Relaxed point defects in Cd5TeSe4 (P3m1)

Each is one defect in a periodic cell, named by the atoms that it adds and removes. Nearby atoms may have rearranged, and its site needn't be the most stable one. Unless it was free, the lattice is the bulk crystal's, which may come from another functional.

Br in place of one Te atom (BrCd40Se32Te7, charge -1), loosely relaxed in HSE06:
80
Lattice="8.7477 0 0 4.3739 7.5757 0 0 0 35.7115" pbc="T T T"
Cd 11.012 3.967 0.029
Cd 4.389 0.062 0.056
Se 4.434 2.615 0.821
Se 6.499 6.48 0.829
Se 11.002 6.475 0.844
Se 8.793 2.845 1.008
Cd 4.32 2.591 3.444
Cd 6.464 6.424 3.448
Cd 10.895 6.404 3.46
Cd 8.674 2.736 3.579
Se 4.332 0.086 4.326
Se 8.696 0.172 4.338
Se 6.459 3.942 4.387
Se 10.951 3.914 4.383
Cd 4.433 0.171 6.945
Cd 8.803 0.191 6.949
Cd 6.606 3.985 7.001
Cd 11.029 3.975 6.996
Se 8.792 2.704 7.823
Se 6.593 6.496 7.839
Se 10.976 6.486 7.837
Se 4.425 2.663 7.854
Cd 8.7 2.578 10.447
Cd 4.326 2.559 10.477
Cd 6.506 6.365 10.463
Cd 10.888 6.363 10.461
Se 4.345 0.052 11.319
Se 8.716 0.072 11.309
Se 6.532 3.852 11.306
Se 10.908 3.852 11.307
Cd 0.063 0.104 13.945
Cd 2.253 3.888 13.945
Cd 6.623 3.888 13.943
Cd 4.44 0.103 13.955
Se 4.418 2.609 14.793
Se 8.792 2.611 14.778
Se 6.604 6.397 14.777
Se 10.98 6.395 14.783
Cd 4.327 2.479 17.443
Cd 8.701 2.486 17.421
Cd 6.523 6.269 17.419
Cd 10.882 6.27 17.426
Se 6.537 3.764 18.244
Se 10.902 3.763 18.248
Se 13.097 7.547 18.223
Se 8.718 7.544 18.267
Cd 2.221 3.804 20.907
Cd 6.629 3.811 20.902
Cd 4.431 7.569 20.87
Cd 8.794 7.57 20.934
Se 4.411 2.531 21.657
Se 8.78 2.495 21.703
Se 6.579 6.305 21.749
Se 10.982 6.309 21.721
Cd 4.352 2.467 24.299
Cd 8.709 2.335 24.352
Cd 6.437 6.214 24.42
Cd 10.937 6.225 24.387
Te 8.707 7.512 25.337
Te 2.151 3.679 25.399
Te 6.56 3.668 25.452
Te 4.321 7.482 25.637
Cd 4.405 0.014 28.152
Cd 10.843 3.644 28.226
Cd 6.718 3.613 28.271
Cd 0.016 0.011 28.595
Se 6.657 6.195 28.923
Se 4.378 2.492 29.047
Se 10.834 6.189 28.969
Se 8.786 2.499 29.358
Cd 6.846 5.969 31.517
Cd 10.546 5.876 31.584
Br 4.329 7.021 31.578
Cd 4.381 2.441 31.677
Te 2.159 3.526 32.939
Te 6.627 3.59 32.851
Te 8.716 7.514 32.888
Cd 8.71 1.68 33.238
Cd 8.76 0.294 35.518
Cd 6.627 3.97 35.665

Lu in place of one Cd atom (Cd89LuSe72Te18, charge +1), loosely relaxed in r2SCAN+rVV10:
180
Lattice="13.1216 0 0 6.5608 11.3636 0 0 0 35.7115" pbc="T T T"
Cd 4.399 0.019 -0.003
Cd 2.213 3.804 -0.002
Cd 10.964 3.806 -0.003
Cd 8.776 7.595 -0.003
Se 4.398 2.54 0.848
Se 8.77 2.54 0.85
Se 6.584 6.327 0.85
Se 15.33 6.326 0.849
Se 13.143 10.115 0.849
Se 13.142 2.531 0.864
Se 10.957 6.327 0.85
Se 8.763 10.117 0.863
Se 17.52 10.116 0.859
Cd 4.378 2.522 3.479
Cd 8.73 2.524 3.481
Cd 13.112 2.55 3.492
Cd 6.555 6.29 3.481
Cd 10.934 6.306 3.484
Cd 15.298 6.303 3.482
Cd 8.772 10.07 3.49
Cd 13.113 10.089 3.482
Cd 17.45 10.068 3.483
Se 4.374 0.001 4.337
Se 8.74 0.002 4.34
Se 2.191 3.78 4.337
Se 10.924 3.784 4.343
Se 4.374 7.56 4.34
Se 8.744 7.561 4.343
Se 13.121 7.571 4.331
Se 6.558 3.781 4.352
Se 6.556 11.355 4.396
Cd 4.449 0.041 6.968
Cd 8.697 0.036 6.973
Cd 2.258 3.829 6.968
Cd 6.585 3.802 6.994
Cd 10.908 3.838 6.975
Cd 4.378 7.512 6.974
Cd 8.781 7.523 6.976
Cd 13.143 7.588 6.963
Lu 6.569 11.36 7.071
Se 4.395 2.537 7.841
Se 8.764 2.535 7.842
Se 13.142 2.569 7.826
Se 6.578 6.321 7.842
Se 10.968 6.328 7.85
Se 15.306 6.318 7.846
Se 8.805 10.091 7.828
Se 13.128 10.094 7.845
Se 17.454 10.076 7.832
Cd 4.373 2.519 10.497
Cd 8.735 2.521 10.497
Cd 13.114 2.544 10.526
Cd 6.556 6.294 10.498
Cd 10.938 6.308 10.506
Cd 15.295 6.302 10.504
Cd 8.768 10.076 10.528
Cd 13.112 10.086 10.504
Cd 17.453 10.069 10.537
Se 4.375 -0.001 11.314
Se 8.734 0.001 11.315
Se 2.19 3.78 11.312
Se 6.557 3.78 11.319
Se 10.926 3.785 11.31
Se 4.372 7.554 11.315
Se 8.746 7.56 11.31
Se 13.122 7.571 11.32
Se 19.675 11.353 11.251
Cd 0.013 0.006 13.934
Cd 4.39 0.011 13.978
Cd 8.759 0.012 13.981
Cd 2.203 3.796 13.977
Cd 6.577 3.798 13.98
Cd 10.951 3.799 13.975
Cd 4.389 7.579 13.981
Cd 8.766 7.583 13.976
Cd 13.139 7.586 13.98
Se 4.386 2.532 14.785
Se 8.762 2.533 14.785
Se 13.133 2.521 14.767
Se 6.575 6.32 14.785
Se 10.948 6.319 14.784
Se 15.32 6.316 14.786
Se 8.752 10.111 14.767
Se 13.132 10.108 14.787
Se 17.511 10.108 14.767
Cd 4.365 2.515 17.444
Cd 8.739 2.516 17.444
Cd 13.113 2.51 17.43
Cd 6.552 6.303 17.445
Cd 10.925 6.302 17.444
Cd 15.299 6.302 17.446
Cd 8.735 10.093 17.43
Cd 13.112 10.092 17.446
Cd 17.49 10.092 17.429
Se 6.556 3.781 18.258
Se 10.934 3.779 18.253
Se 15.3 3.778 18.253
Se 8.743 7.573 18.253
Se 13.116 7.569 18.257
Se 17.49 7.572 18.252
Se 6.555 11.356 18.253
Se 10.925 11.355 18.253
Se 15.307 11.355 18.252
Cd 0.016 0.011 20.909
Cd 4.389 0.011 20.91
Cd 8.766 0.011 20.909
Cd 2.202 3.798 20.91
Cd 6.578 3.799 20.913
Cd 10.953 3.799 20.909
Cd 4.391 7.588 20.909
Cd 8.764 7.589 20.909
Cd 13.138 7.587 20.913
Se 4.386 2.533 21.729
Se 8.761 2.533 21.728
Se 13.134 2.532 21.73
Se 6.573 6.322 21.728
Se 10.946 6.32 21.729
Se 15.322 6.32 21.728
Se 8.759 10.109 21.73
Se 13.134 10.11 21.728
Se 17.508 10.109 21.73
Cd 4.353 2.508 24.365
Cd 8.726 2.508 24.365
Cd 13.101 2.507 24.366
Cd 6.54 6.296 24.365
Cd 10.914 6.296 24.365
Cd 15.287 6.296 24.365
Cd 8.726 10.084 24.366
Cd 13.101 10.083 24.365
Cd 17.474 10.083 24.366
Te 6.545 3.775 25.491
Te 10.918 3.774 25.49
Te 15.293 3.775 25.49
Te 8.731 7.562 25.49
Te 13.106 7.563 25.491
Te 17.479 7.562 25.49
Te 15.292 11.35 25.491
Te 10.919 11.35 25.49
Te 19.666 11.35 25.491
Cd 0.023 0.016 28.303
Cd 4.397 0.017 28.302
Cd 8.77 0.016 28.302
Cd 2.21 3.804 28.302
Cd 6.583 3.804 28.304
Cd 10.957 3.804 28.302
Cd 4.396 7.591 28.302
Cd 8.771 7.591 28.302
Cd 13.144 7.592 28.304
Se 4.391 2.537 29.145
Se 8.766 2.537 29.143
Se 13.139 2.537 29.142
Se 6.578 6.325 29.143
Se 10.951 6.325 29.145
Se 15.326 6.324 29.145
Se 8.765 10.113 29.142
Se 13.139 10.113 29.145
Se 17.513 10.113 29.142
Cd 4.346 2.502 31.772
Cd 8.723 2.503 31.77
Cd 13.095 2.503 31.767
Cd 6.534 6.292 31.769
Cd 10.908 6.29 31.772
Cd 15.282 6.288 31.772
Cd 8.722 10.076 31.767
Cd 13.094 10.081 31.772
Cd 17.47 10.078 31.767
Te 6.541 3.77 32.899
Te 10.915 3.769 32.905
Te 15.285 3.768 32.907
Te 8.726 7.558 32.905
Te 13.101 7.558 32.902
Te 17.474 7.558 32.903
Te 10.911 11.344 32.906
Te 15.289 11.346 32.903
Te 19.662 11.345 32.902
Cd 0.026 0.018 35.701
Cd 8.774 0.02 35.706
Cd 6.59 3.807 35.701
Cd 4.402 7.592 35.706
Cd 13.149 7.594 35.705

Lu in place of one Cd atom (Cd39LuSe32Te8, charge +1), relaxed in HSE06:
80
Lattice="8.7477 0 0 4.3739 7.5757 0 0 0 35.7115" pbc="T T T"
Se 8.783 2.549 0.845
Se 4.414 2.558 0.822
Se 6.593 6.345 0.845
Se 10.975 6.345 0.829
Cd 4.328 2.485 3.424
Cd 8.694 2.506 3.447
Cd 6.535 6.253 3.446
Cd 10.855 6.253 3.424
Se 6.528 3.759 4.339
Se 10.912 3.758 4.311
Se 8.722 7.559 4.31
Se 13.091 7.546 4.375
Cd 4.431 0.117 6.913
Cd 2.286 3.782 6.914
Cd 6.62 3.831 6.948
Lu 4.365 7.551 7.057
Se 4.438 2.576 7.845
Se 8.819 2.56 7.838
Se 10.877 6.284 7.838
Se 6.651 6.362 7.836
Cd 4.321 2.484 10.511
Cd 8.701 2.498 10.541
Cd 6.536 6.264 10.539
Cd 10.86 6.257 10.562
Se 6.527 3.758 11.293
Se 10.905 3.751 11.31
Se 13.087 7.54 11.252
Se 8.713 7.559 11.312
Cd 0.045 0.036 13.96
Cd 4.419 0.042 13.995
Cd 2.233 3.824 13.994
Cd 6.609 3.828 13.98
Se 8.775 2.542 14.758
Se 4.407 2.553 14.769
Se 6.585 6.339 14.759
Se 10.968 6.34 14.761
Cd 4.329 2.488 17.443
Cd 8.701 2.484 17.436
Cd 6.513 6.275 17.437
Cd 10.891 6.276 17.438
Se 6.534 3.765 18.239
Se 10.904 3.765 18.237
Se 8.719 7.551 18.237
Se 13.093 7.552 18.242
Cd 0.049 0.041 20.904
Cd 4.423 0.04 20.9
Cd 2.235 3.829 20.9
Cd 6.61 3.829 20.902
Se 4.405 2.551 21.718
Se 8.779 2.551 21.72
Se 6.592 6.339 21.72
Se 10.965 6.338 21.719
Cd 4.329 2.485 24.359
Cd 8.704 2.484 24.361
Cd 6.517 6.273 24.361
Cd 10.89 6.272 24.36
Te 6.53 3.759 25.485
Te 10.905 3.76 25.486
Te 8.718 7.548 25.486
Te 13.091 7.547 25.486
Cd 0.048 0.041 28.286
Cd 4.423 0.042 28.287
Cd 2.236 3.829 28.287
Cd 6.608 3.829 28.285
Se 4.403 2.55 29.14
Se 8.776 2.55 29.136
Se 6.59 6.338 29.136
Se 10.963 6.338 29.139
Cd 4.317 2.478 31.756
Cd 8.69 2.48 31.751
Cd 6.505 6.264 31.751
Cd 10.875 6.264 31.755
Te 6.519 3.755 32.893
Te 10.893 3.754 32.893
Te 8.705 7.542 32.893
Te 13.081 7.542 32.887
Cd 0.06 0.048 35.66
Cd 4.429 0.049 35.668
Cd 2.243 3.832 35.668
Cd 6.622 3.837 35.668

Lu in place of one Cd atom (Cd39LuSe32Te8, atomic moments summing to 0.5 μB), relaxed in HSE06:
80
Lattice="8.7477 0 0 4.3739 7.5757 0 0 0 35.7115" pbc="T T T"
Se 8.78 2.543 0.83
Se 4.413 2.557 0.793
Se 6.587 6.345 0.828
Se 10.973 6.343 0.808
Cd 4.335 2.489 3.421
Cd 10.857 6.254 3.431
Cd 8.697 2.5 3.461
Cd 6.532 6.258 3.459
Se 2.168 3.756 4.279
Se 6.529 3.759 4.316
Se 8.72 7.562 4.28
Se 13.084 7.541 4.375
Cd 4.424 0.124 6.903
Cd 2.293 3.775 6.903
Cd 6.618 3.827 6.947
Lu 4.363 7.559 7.07
Se 4.44 2.576 7.847
Se 8.824 2.56 7.838
Se 10.879 6.286 7.821
Se 6.647 6.368 7.832
Cd 4.32 2.483 10.5
Cd 8.699 2.492 10.528
Cd 6.53 6.265 10.525
Cd 10.859 6.254 10.535
Se 6.527 3.759 11.31
Se 10.903 3.752 11.326
Se 13.081 7.537 11.274
Se 8.713 7.555 11.327
Cd 0.048 0.039 13.943
Cd 4.425 0.043 13.981
Cd 2.238 3.829 13.98
Cd 6.617 3.833 13.964
Se 8.78 2.545 14.783
Se 4.412 2.556 14.791
Se 6.589 6.344 14.784
Se 10.971 6.342 14.79
Cd 4.325 2.484 17.433
Cd 8.696 2.481 17.427
Cd 6.508 6.271 17.427
Cd 10.886 6.272 17.433
Se 6.53 3.763 18.261
Se 10.901 3.761 18.259
Se 8.715 7.549 18.259
Se 13.09 7.55 18.264
Cd 0.052 0.043 20.902
Cd 4.426 0.043 20.898
Cd 2.239 3.831 20.897
Cd 6.613 3.831 20.899
Se 4.407 2.552 21.731
Se 8.781 2.553 21.734
Se 6.595 6.34 21.734
Se 10.967 6.34 21.732
Cd 4.327 2.484 24.361
Cd 8.702 2.484 24.364
Cd 6.515 6.272 24.364
Cd 10.888 6.272 24.362
Te 6.528 3.759 25.489
Te 10.903 3.76 25.49
Te 8.716 7.549 25.49
Te 13.089 7.546 25.488
Cd 0.049 0.041 28.292
Cd 4.424 0.043 28.293
Cd 2.238 3.83 28.293
Cd 6.609 3.829 28.292
Se 4.404 2.551 29.132
Se 8.778 2.55 29.124
Se 6.591 6.338 29.124
Se 10.964 6.338 29.129
Cd 4.32 2.479 31.762
Cd 8.692 2.481 31.753
Cd 6.509 6.266 31.752
Cd 10.877 6.265 31.758
Te 6.523 3.757 32.879
Te 10.894 3.755 32.88
Te 8.707 7.542 32.88
Te 13.083 7.542 32.87
Cd 0.056 0.046 35.668
Cd 4.424 0.044 35.684
Cd 2.237 3.829 35.684
Cd 6.622 3.837 35.683

Lu in place of one Cd atom (Cd39LuSe32Te8, charge -1), relaxed in HSE06:
80
Lattice="8.7477 0 0 4.3739 7.5757 0 0 0 35.7115" pbc="T T T"
Cd 4.409 0.036 0.012
Cd 2.215 3.828 0.009
Cd 6.625 3.845 0.002
Se 8.769 2.537 0.845
Se 4.408 2.562 0.77
Se 6.57 6.349 0.844
Se 10.968 6.346 0.808
Cd 4.349 2.504 3.41
Cd 8.697 2.481 3.5
Cd 6.51 6.274 3.496
Cd 10.863 6.262 3.451
Se 2.171 3.753 4.254
Se 6.531 3.765 4.314
Se 8.716 7.574 4.251
Se 13.071 7.538 4.442
Cd 4.422 0.135 6.879
Cd 2.308 3.772 6.883
Cd 6.613 3.831 6.951
Lu 8.742 0.002 7.139
Se 8.832 2.59 7.844
Se 10.871 6.286 7.803
Se 6.661 6.373 7.836
Se 4.443 2.575 7.854
Cd 4.305 2.469 10.501
Cd 8.699 2.497 10.528
Cd 10.852 6.248 10.509
Cd 6.536 6.252 10.525
Se 6.519 3.748 11.321
Se 10.9 3.755 11.344
Se 8.715 7.545 11.344
Se 13.08 7.532 11.257
Cd 0.055 0.039 13.916
Cd 4.44 0.051 13.993
Cd 2.252 3.839 13.993
Cd 6.638 3.843 13.966
Se 8.795 2.542 14.795
Se 4.427 2.565 14.813
Se 6.596 6.353 14.797
Se 10.985 6.35 14.816
Cd 4.316 2.481 17.444
Cd 8.684 2.47 17.424
Cd 6.492 6.267 17.426
Cd 10.878 6.269 17.445
Se 6.525 3.76 18.285
Se 10.89 3.756 18.282
Se 8.703 7.544 18.282
Se 13.083 7.546 18.297
Cd 0.06 0.049 20.921
Cd 4.43 0.047 20.905
Cd 2.242 3.836 20.904
Cd 6.621 3.838 20.907
Se 4.411 2.557 21.75
Se 8.785 2.559 21.764
Se 6.6 6.344 21.764
Se 10.97 6.344 21.758
Cd 4.325 2.483 24.364
Cd 8.701 2.483 24.382
Cd 6.516 6.269 24.382
Cd 10.884 6.268 24.375
Te 6.524 3.756 25.505
Te 10.907 3.758 25.507
Te 13.087 7.544 25.504
Te 8.717 7.553 25.507
Cd 0.043 0.041 28.305
Cd 4.423 0.048 28.307
Cd 2.24 3.829 28.308
Cd 6.601 3.828 28.306
Se 8.775 2.553 29.123
Se 6.588 6.34 29.124
Se 10.96 6.338 29.136
Se 4.401 2.55 29.152
Cd 4.321 2.469 31.793
Cd 8.697 2.491 31.756
Cd 6.515 6.262 31.757
Cd 10.886 6.264 31.771
Te 6.527 3.758 32.884
Te 10.894 3.756 32.891
Te 8.712 7.529 32.893
Te 13.091 7.55 32.862
Cd 0.046 0.046 35.679

Sn in place of one Cd atom (Cd39Se32SnTe8, charge +2), loosely relaxed in r2SCAN+rVV10:
80
Lattice="8.7477 0 0 4.3739 7.5757 0 0 0 35.7115" pbc="T T T"
Cd 0.03 0.03 0.094
Cd 4.399 0.03 0.083
Cd 2.22 3.821 0.097
Cd 6.589 3.82 0.093
Se 4.391 2.54 0.854
Se 8.764 2.545 0.852
Se 6.578 6.333 0.856
Se 10.948 6.335 0.854
Cd 4.336 2.493 3.53
Cd 8.711 2.494 3.528
Cd 6.524 6.282 3.532
Cd 10.896 6.283 3.53
Se 6.538 3.769 4.316
Se 10.913 3.77 4.315
Se 8.725 7.557 4.317
Se 13.099 7.557 4.316
Cd 0.04 0.033 6.969
Cd 4.414 0.035 6.969
Cd 2.228 3.823 6.968
Cd 6.6 3.822 6.97
Se 4.399 2.546 7.783
Se 8.773 2.546 7.778
Se 6.587 6.334 7.782
Se 10.959 6.334 7.782
Cd 4.331 2.485 10.412
Cd 8.706 2.489 10.406
Cd 6.522 6.278 10.41
Cd 10.888 6.278 10.411
Se 6.535 3.765 11.244
Se 10.909 3.766 11.247
Se 13.095 7.553 11.242
Se 8.721 7.553 11.264
Cd 0.051 0.034 13.846
Cd 6.608 3.83 13.848
Cd 4.426 0.04 13.873
Cd 2.238 3.828 13.851
Se 8.778 2.547 14.714
Se 4.407 2.557 14.734
Se 6.589 6.335 14.732
Se 10.974 6.334 14.734
Cd 4.32 2.488 17.324
Cd 8.689 2.474 17.296
Cd 6.498 6.261 17.322
Cd 10.891 6.261 17.324
Se 10.884 3.747 18.231
Se 6.541 3.75 18.241
Se 8.713 7.544 18.175
Se 13.089 7.559 18.244
Cd 4.416 0.031 20.742
Cd 2.288 3.852 20.798
Cd 6.551 3.85 20.814
Cd 4.419 7.546 20.818
Se 4.396 2.52 21.703
Se 6.607 6.339 21.72
Se 10.939 6.337 21.703
Se 8.763 2.533 21.836
Cd 4.335 2.378 24.27
Cd 6.613 6.32 24.292
Cd 10.801 6.326 24.27
Sn 8.727 2.499 24.397
Te 2.181 3.775 25.508
Te 6.53 3.767 25.511
Te 4.353 7.537 25.504
Te 8.728 7.552 25.594
Cd 0.046 0.048 28.483
Cd 4.425 0.035 28.454
Cd 2.212 3.808 28.486
Cd 6.626 3.811 28.491
Se 4.407 2.557 29.15
Se 6.589 6.331 29.149
Se 8.78 2.542 29.213
Se 10.977 6.328 29.153
Cd 6.543 6.285 31.846
Cd 4.329 2.502 31.855
Cd 8.693 2.477 31.924
Cd 10.905 6.267 31.858
Te 6.518 3.78 32.933
Te 10.903 3.76 32.936
Te 4.359 7.524 32.934
Te 8.736 7.56 32.915

Sn in place of one Cd atom (Cd39Se32SnTe8), loosely relaxed in r2SCAN+rVV10:
80
Lattice="8.7477 0 0 4.3739 7.5757 0 0 0 35.7115" pbc="T T T"
Cd 4.418 0.04 0.035
Cd 2.226 3.848 0.005
Cd 6.598 3.85 0.015
Cd 0.044 0.067 0.057
Se 4.395 2.56 0.85
Se 8.77 2.585 0.872
Se 6.584 6.354 0.881
Se 10.969 6.35 0.876
Cd 4.345 2.504 3.496
Cd 8.72 2.516 3.514
Cd 6.532 6.295 3.523
Cd 10.909 6.294 3.519
Se 8.735 0.003 4.346
Se 6.543 3.782 4.345
Se 10.928 3.781 4.345
Se 8.737 7.573 4.346
Cd 0.031 0.026 6.989
Cd 4.405 0.025 6.989
Cd 2.22 3.812 6.988
Cd 6.59 3.812 6.988
Se 4.389 2.535 7.821
Se 8.763 2.537 7.821
Se 6.575 6.323 7.821
Se 10.951 6.323 7.822
Cd 4.326 2.472 10.462
Cd 8.7 2.466 10.462
Cd 6.51 6.255 10.463
Cd 10.891 6.255 10.464
Se 6.53 3.742 11.296
Se 10.902 3.742 11.295
Se 8.716 7.533 11.28
Se 13.09 7.532 11.302
Cd 2.194 3.732 13.938
Cd 6.58 3.731 13.938
Cd 4.389 7.534 13.947
Cd 8.762 7.53 13.918
Se 4.37 2.458 14.769
Se 8.744 2.463 14.797
Se 6.566 6.247 14.753
Se 10.925 6.248 14.755
Cd 4.3 2.342 17.408
Cd 6.519 6.141 17.388
Cd 10.844 6.148 17.391
Cd 8.676 2.366 17.452
Se 2.145 3.644 18.246
Se 6.491 3.641 18.245
Se 4.326 7.394 18.176
Se 8.696 7.418 18.295
Cd 4.348 7.267 20.801
Cd 2.149 3.563 20.885
Cd 6.578 3.624 20.889
Cd 8.734 7.4 20.951
Se 8.705 2.209 21.588
Se 4.354 2.348 21.766
Se 6.524 6.12 21.811
Se 10.902 6.083 21.795
Sn 8.83 3.588 24.085
Cd 4.293 2.218 24.395
Cd 11.267 6.529 24.387
Cd 6.297 6.39 24.478
Te 8.811 0.765 25.304
Te 8.812 7.291 25.526
Te 6.353 3.816 25.571
Te 2.554 3.991 25.649
Cd 8.788 0.27 28.115
Cd 4.428 0.108 28.327
Cd 2.322 3.941 28.45
Cd 6.569 3.96 28.381
Se 6.517 6.508 29.105
Se 11.048 6.499 29.132
Se 8.791 2.727 29.152
Se 4.445 2.575 29.267
Cd 6.49 6.368 31.743
Cd 8.716 2.629 31.782
Cd 11.016 6.405 31.759
Cd 4.331 2.463 31.901
Te 6.516 3.858 32.917
Te 10.938 3.884 32.906
Te 8.758 7.503 32.934
Te 8.772 0.132 32.956

Sn in place of one Cd atom (Cd39Se32SnTe8, charge +1, atomic moments summing to 0.6 μB), loosely relaxed in r2SCAN+rVV10:
80
Lattice="8.7477 0 0 4.3739 7.5757 0 0 0 35.7115" pbc="T T T"
Cd 0.029 0.03 0.075
Cd 4.4 0.03 0.079
Cd 2.216 3.82 0.073
Cd 6.589 3.82 0.075
Se 4.388 2.543 0.868
Se 8.761 2.543 0.867
Se 6.574 6.33 0.872
Se 10.949 6.331 0.869
Cd 4.341 2.497 3.524
Cd 8.715 2.497 3.523
Cd 6.529 6.285 3.527
Cd 10.903 6.285 3.524
Se 6.544 3.772 4.328
Se 10.917 3.773 4.328
Se 8.731 7.561 4.328
Se 13.104 7.562 4.328
Cd 0.037 0.03 6.972
Cd 4.411 0.031 6.972
Cd 2.224 3.819 6.971
Cd 6.597 3.819 6.972
Se 4.395 2.542 7.792
Se 8.769 2.542 7.79
Se 6.582 6.33 7.792
Se 10.956 6.33 7.792
Cd 4.337 2.495 10.423
Cd 8.712 2.494 10.42
Cd 6.524 6.282 10.423
Cd 10.898 6.282 10.423
Se 6.542 3.77 11.252
Se 10.914 3.771 11.253
Se 8.728 7.559 11.252
Se 13.102 7.56 11.252
Cd 0.042 0.033 13.87
Cd 4.417 0.031 13.87
Cd 2.225 3.815 13.873
Cd 6.607 3.815 13.87
Se 4.399 2.542 14.717
Se 8.772 2.539 14.732
Se 6.586 6.328 14.711
Se 10.96 6.328 14.716
Cd 4.33 2.484 17.328
Cd 8.703 2.483 17.346
Cd 6.52 6.274 17.32
Cd 10.889 6.273 17.326
Se 6.531 3.767 18.197
Se 10.912 3.764 18.197
Se 8.721 7.55 18.195
Se 13.098 7.543 18.195
Cd 4.399 0.014 20.798
Cd 2.231 3.816 20.799
Cd 6.549 3.838 20.799
Cd 4.409 7.528 20.796
Se 8.735 2.501 21.615
Se 4.378 2.521 21.694
Se 6.578 6.316 21.736
Se 10.935 6.31 21.702
Cd 4.355 2.395 24.284
Cd 6.504 6.268 24.346
Cd 10.854 6.315 24.298
Sn 8.81 2.602 24.359
Te 8.699 0.029 25.526
Te 8.7 7.518 25.525
Te 6.507 3.74 25.558
Te 2.334 3.841 25.598
Cd 0.033 0.039 28.423
Cd 4.415 0.028 28.367
Cd 6.599 3.81 28.447
Cd 2.24 3.824 28.472
Se 4.405 2.521 29.205
Se 8.779 2.546 29.197
Se 6.584 6.334 29.166
Se 10.954 6.346 29.197
Cd 6.543 6.289 31.832
Cd 4.338 2.492 31.87
Cd 8.698 2.484 31.873
Cd 10.904 6.281 31.864
Te 6.532 3.783 32.95
Te 10.903 3.764 32.949
Te 4.365 7.542 32.95
Te 8.73 7.553 32.955

Sn in place of one Cd atom (Cd39Se32SnTe8, charge +2), loosely relaxed in HSE06:
80
Lattice="8.7477 0 0 4.3739 7.5757 0 0 0 35.7115" pbc="T T T"
Cd 0.034 0.032 0.092
Cd 4.405 0.033 0.073
Cd 2.224 3.824 0.092
Cd 6.592 3.823 0.09
Se 4.394 2.542 0.846
Se 8.767 2.547 0.843
Se 6.583 6.336 0.848
Se 10.951 6.337 0.846
Cd 4.333 2.49 3.525
Cd 8.707 2.491 3.523
Cd 6.521 6.279 3.527
Cd 10.893 6.28 3.525
Se 6.536 3.767 4.308
Se 10.91 3.767 4.306
Se 8.722 7.555 4.308
Se 13.096 7.555 4.307
Cd 0.044 0.037 6.96
Cd 4.418 0.038 6.959
Cd 2.232 3.826 6.959
Cd 6.604 3.825 6.96
Se 4.401 2.548 7.777
Se 8.776 2.549 7.773
Se 6.589 6.337 7.775
Se 10.962 6.337 7.776
Cd 4.326 2.482 10.406
Cd 8.702 2.486 10.401
Cd 6.518 6.275 10.404
Cd 10.884 6.274 10.405
Se 6.532 3.763 11.245
Se 10.906 3.763 11.248
Se 13.093 7.55 11.244
Se 8.719 7.551 11.264
Cd 0.055 0.038 13.85
Cd 4.43 0.044 13.875
Cd 2.242 3.832 13.854
Cd 6.612 3.834 13.851
Se 8.781 2.549 14.723
Se 4.409 2.56 14.739
Se 6.591 6.337 14.737
Se 10.976 6.337 14.739
Cd 4.316 2.484 17.327
Cd 8.686 2.47 17.303
Cd 6.494 6.257 17.326
Cd 10.886 6.257 17.327
Se 10.883 3.746 18.244
Se 8.71 7.541 18.183
Se 6.537 3.749 18.252
Se 13.087 7.556 18.253
Cd 4.421 0.035 20.746
Cd 2.299 3.86 20.808
Cd 6.55 3.857 20.824
Cd 4.423 7.544 20.827
Se 4.4 2.521 21.709
Se 6.612 6.344 21.725
Se 10.942 6.342 21.709
Se 8.763 2.533 21.872
Cd 4.332 2.379 24.273
Cd 6.61 6.318 24.293
Cd 10.8 6.322 24.273
Sn 8.716 2.489 24.424
Te 6.545 3.764 25.5
Te 10.901 3.759 25.491
Te 13.103 7.548 25.496
Te 8.725 7.551 25.588
Cd 0.048 0.048 28.496
Cd 4.427 0.037 28.462
Cd 2.212 3.809 28.498
Cd 6.626 3.814 28.503
Se 4.407 2.557 29.143
Se 6.593 6.334 29.145
Se 10.977 6.329 29.146
Se 8.78 2.542 29.203
Cd 4.328 2.499 31.864
Cd 8.689 2.474 31.933
Cd 6.539 6.284 31.856
Cd 10.904 6.269 31.867
Te 6.516 3.78 32.925
Te 10.903 3.761 32.924
Te 4.357 7.523 32.929
Te 8.732 7.557 32.9
